Relaxed structures: Pm-3n Nb3Ge(111) on R-3m Bi2Te3(0001)

1 cell of Nb3Ge(111) on 3 of Bi2Te3(0001), with [10-1] along [10-10]; the film is strained by +4.8% and +4.8% in the plane and −3.9% along its normal. The learned potential PET-MAD placed the film on the substrate, for up to three pairs of terminations. DFT then relaxed up to 6 Å on each side of the interface, with the rest of the substrate held and the rest of the film rigid, and the same atoms of each slab alone.

The interface (18 Bi, 8 Ge, 24 Nb and 27 Te atoms), relaxed in r2SCAN+rVV10:
77
Lattice="0 7.6092 0 -6.5898 -3.8046 0 0 0 53.76" pbc="T T F"
Te -6.583 -3.8 6.553
Te -4.386 0.005 6.553
Te -2.189 3.81 6.553
Bi -4.386 -2.531 8.26
Bi -6.583 1.273 8.26
Bi -2.19 1.273 8.26
Te -6.586 -1.264 10.324
Te -2.193 -1.264 10.324
Te -4.39 2.54 10.324
Bi -4.393 0 12.36
Bi 0 0 12.36
Bi -2.197 3.805 12.36
Te -4.393 -2.536 14.079
Te -2.197 1.268 14.079
Te 0 5.073 14.079
Te -2.197 -1.268 17.092
Te -4.393 2.536 17.092
Te 0 2.536 17.092
Bi -4.393 0 18.811
Bi 0 0 18.811
Bi -2.197 3.805 18.811
Te -4.393 -2.536 20.849
Te -2.197 1.268 20.849
Te 0 5.073 20.849
Bi -2.197 -1.268 22.887
Bi -4.393 2.536 22.887
Bi 0 2.536 22.887
Te -4.393 0 24.606
Te 0 0 24.606
Te -2.197 3.805 24.606
Te -4.393 -2.536 27.619
Te -2.197 1.268 27.619
Te 0 5.073 27.619
Bi -2.197 -1.268 29.338
Bi -4.393 2.536 29.338
Bi 0 2.536 29.338
Te -4.453 -0.015 31.419
Te -6.55 3.761 31.419
Te -2.179 3.861 31.416
Bi -4.394 5.071 33.099
Bi -2.198 1.269 33.189
Bi -0.005 5.07 34.432
Te -2.676 -0.887 35.393
Te -0.091 1.929 35.394
Te -3.828 2.757 35.39
Nb -5.036 0.128 36.762
Nb -6.387 3.184 36.763
Nb -1.774 4.293 36.763
Ge -4.401 -2.538 37.81
Nb -2.125 -0.672 38.178
Nb -3.919 2.172 38.175
Nb -0.564 2.305 38.178
Ge -0.006 5.073 38.897
Nb -6.157 -3.539 39.577
Nb -4.391 -0.513 39.573
Nb -2.651 4.053 39.576
Ge -2.205 1.267 40.322
Nb -4.908 2.246 41
Nb -0.004 3.126 41.002
Nb -1.699 6.047 41.004
Ge -4.401 -2.538 41.725
Nb -3.901 0.325 42.431
Nb -0.537 0.271 42.433
Nb -2.171 3.205 42.435
Ge -0.005 5.072 43.157
Nb -6.111 -1.539 43.899
Nb -4.406 3.087 43.9
Nb -2.68 6.057 43.903
Ge -2.199 1.262 44.486
Nb -4.86 0.38 45.332
Nb -1.647 4.01 45.325
Nb -0.102 7.018 45.328
Ge -4.404 -2.54 45.814
Nb -2.368 -0.61 46.564
Nb -0.504 2.077 46.568
Nb -3.732 2.334 46.564
Ge -0.017 5.069 47.183

The strained slab of Pm-3n Nb3Ge(111) alone (8 Ge and 24 Nb atoms), relaxed in r2SCAN+rVV10:
32
Lattice="0 7.6092 0 -6.5898 -3.8046 0 0 0 24" pbc="T T F"
Nb -5.324 0.174 6.874
Nb -6.302 2.924 6.875
Nb -1.61 4.509 6.88
Ge -4.411 -2.536 7.474
Nb -1.996 -0.676 8.16
Nb -4.001 2.057 8.154
Nb -0.628 2.425 8.158
Ge -0.013 5.071 9.027
Nb -6.121 -3.505 9.488
Nb -4.386 -0.571 9.486
Nb -2.715 4.071 9.485
Ge -2.211 1.268 10.292
Nb -4.897 2.261 10.957
Nb -0.003 3.101 10.96
Nb -1.727 6.05 10.96
Ge -4.405 -2.54 11.669
Nb -3.905 0.323 12.375
Nb -0.541 0.27 12.377
Nb -2.176 3.203 12.379
Ge -0.009 5.071 13.101
Nb -6.115 -1.541 13.843
Nb -4.411 3.085 13.844
Nb -2.684 6.056 13.847
Ge -2.203 1.26 14.43
Nb -4.865 0.379 15.276
Nb -1.651 4.008 15.269
Nb -0.107 7.017 15.272
Ge -4.409 -2.542 15.758
Nb -2.372 -0.611 16.508
Nb -0.508 2.075 16.512
Nb -3.736 2.332 16.508
Ge -0.022 5.067 17.127

The interface (18 Bi, 8 Ge, 24 Nb and 27 Te atoms), relaxed in r2SCAN+rVV10:
77
Lattice="0 7.6092 0 -6.5898 -3.8046 0 0 0 56" pbc="T T F"
Te -6.583 -3.8 7.6
Te -4.386 0.005 7.6
Te -2.189 3.81 7.6
Bi -4.386 -2.531 9.307
Bi -6.583 1.273 9.307
Bi -2.19 1.273 9.307
Te -6.586 -1.264 11.371
Te -2.193 -1.264 11.371
Te -4.39 2.54 11.371
Bi -4.393 0 13.407
Bi 0 0 13.407
Bi -2.197 3.805 13.407
Te -4.393 -2.536 15.126
Te -2.197 1.268 15.126
Te 0 5.073 15.126
Te -2.197 -1.268 18.139
Te -4.393 2.536 18.139
Te 0 2.536 18.139
Bi -4.393 0 19.858
Bi 0 0 19.858
Bi -2.197 3.805 19.858
Te -4.393 -2.536 21.896
Te -2.197 1.268 21.896
Te 0 5.073 21.896
Bi -2.197 -1.268 23.934
Bi -4.393 2.536 23.934
Bi 0 2.536 23.934
Te -4.393 0 25.654
Te 0 0 25.654
Te -2.197 3.805 25.654
Te -4.393 -2.536 28.666
Te -2.197 1.268 28.666
Te 0 5.073 28.666
Bi -2.197 -1.268 30.385
Bi -4.393 2.536 30.385
Bi 0 2.536 30.385
Te -0.023 7.502 32.379
Te -4.398 0.034 32.523
Te -2.202 3.854 32.465
Bi -2.08 1.268 34.122
Bi -4.375 -2.483 34.305
Bi -6.232 1.321 36
Te -2.456 -1.14 36.072
Te -3.305 3.001 36.528
Te -6.324 -2.775 37.135
Ge -5.666 -0.17 38.179
Nb -5.237 2.642 38.572
Nb -3.293 5.271 38.598
Nb -1.896 2.213 38.736
Ge -1.366 -0.482 39.554
Nb -5.6 -2.314 39.962
Nb -4.007 0.652 40.037
Nb -0.898 4.341 39.996
Ge -3.534 3.396 40.768
Nb -3.062 -1.407 41.442
Nb -1.274 1.569 41.433
Nb -6.207 2.399 41.429
Ge -5.72 -0.403 42.165
Nb -5.211 4.362 42.847
Nb -3.516 1.445 42.856
Nb -1.834 4.358 42.853
Ge -1.325 -0.419 43.571
Nb -4.027 -1.402 44.277
Nb -5.708 1.536 44.279
Nb -0.827 2.416 44.276
Ge -3.518 3.386 44.975
Nb -6.205 -3.272 45.768
Nb -3.002 0.584 45.763
Nb -1.353 5.234 45.765
Ge -5.717 -0.422 46.218
Nb -5.133 2.273 47.176
Nb -1.749 2.542 47.174
Nb -3.675 5.345 47.172
Ge -1.33 -0.422 47.753
Nb -5.988 -2.126 48.372
Nb -4.104 0.212 48.372
Nb -0.469 4.476 48.369

The strained slab of Pm-3n Nb3Ge(111) alone (8 Ge and 24 Nb atoms), relaxed in r2SCAN+rVV10:
32
Lattice="0 7.6092 0 -6.5898 -3.8046 0 0 0 24" pbc="T T F"
Ge -5.753 -0.436 6.956
Nb -2.169 2.31 7.514
Nb -5.185 2.681 7.515
Nb -3.355 5.113 7.514
Ge -1.367 -0.437 8.179
Nb -5.617 -2.381 8.78
Nb -4.141 0.663 8.775
Nb -0.933 4.217 8.774
Ge -3.564 3.37 9.638
Nb -3.081 -1.404 10.172
Nb -1.351 1.53 10.167
Nb -6.261 2.369 10.167
Ge -5.761 -0.434 10.945
Nb -3.552 1.405 11.633
Nb -5.269 4.346 11.631
Nb -1.86 4.365 11.626
Ge -1.362 -0.435 12.327
Nb -4.065 -1.418 13.033
Nb -5.745 1.52 13.035
Nb -0.865 2.399 13.032
Ge -3.556 3.37 13.732
Nb -6.242 -3.288 14.524
Nb -3.04 0.567 14.519
Nb -1.391 5.218 14.521
Ge -5.754 -0.439 14.974
Nb -5.171 2.257 15.932
Nb -1.787 2.526 15.93
Nb -3.713 5.329 15.928
Ge -1.367 -0.438 16.509
Nb -6.026 -2.143 17.128
Nb -4.142 0.195 17.128
Nb -0.506 4.459 17.125
